Relaxed point defects in YScSe4Cu2 (P3m1)

Each is one defect in a periodic cell, named by the atoms that it adds and removes. Nearby atoms may have rearranged, and its site needn't be the most stable one. Unless it was free, the lattice is the bulk crystal's, which may come from another functional.

One Cu vacancy (Cu13Sc7Se28Y7, charge -1), loosely relaxed in r2SCAN:
55
Lattice="10.0053 -3.4659 0 8.0042 6.9319 0 0 0 12.6836" pbc="T T T"
Se 6.002 -1.156 1.735
Se 8.008 2.307 1.737
Se 12.012 2.303 1.736
Se 16.017 2.309 1.736
Se 10.001 -1.153 1.754
Se 4.011 2.311 1.753
Se 10.012 5.768 1.754
Cu 7.998 -2.314 2.512
Cu 2.006 1.156 2.518
Cu 6.011 1.152 2.512
Cu 10.009 1.158 2.516
Cu 14.021 1.158 2.511
Cu 8.01 4.614 2.513
Cu 12.017 4.611 2.513
Se 7.998 -2.32 4.913
Se 6.008 1.142 4.911
Se 1.995 1.159 4.907
Se 10.01 1.174 4.916
Se 13.992 1.167 4.913
Se 7.984 4.625 4.912
Se 12.013 4.629 4.915
Sc 3.998 0.012 6.323
Sc 8.049 -0.015 6.333
Sc 11.997 -0.012 6.323
Sc 5.966 3.432 6.327
Sc 9.992 3.515 6.333
Sc 14.003 3.463 6.318
Sc 8.011 6.928 6.322
Se 6.011 -1.164 7.935
Se 10.013 -1.159 7.894
Se 4.012 2.306 7.893
Se 8.008 2.311 7.938
Se 12.013 2.309 7.934
Se 16.013 2.307 7.932
Se 10.011 5.782 7.896
Cu 8.041 -2.306 8.698
Cu 10.01 1.121 8.702
Cu 14.01 1.122 8.699
Cu 5.984 1.16 8.697
Cu 8.042 4.636 8.701
Cu 11.989 4.637 8.696
Se 8.001 -2.308 11.115
Se 1.997 1.154 11.064
Se 6.004 1.158 11.116
Se 9.995 1.156 11.118
Se 14.007 1.155 11.115
Se 8.002 4.617 11.119
Se 12.002 4.617 11.116
Y 0.034 0.018 12.638
Y 3.963 0.018 12.633
Y 12.004 -0.048 12.635
Y 7.997 -0.009 12.656
Y 5.997 3.463 12.654
Y 10.007 3.463 12.657
Y 14.005 3.461 12.655
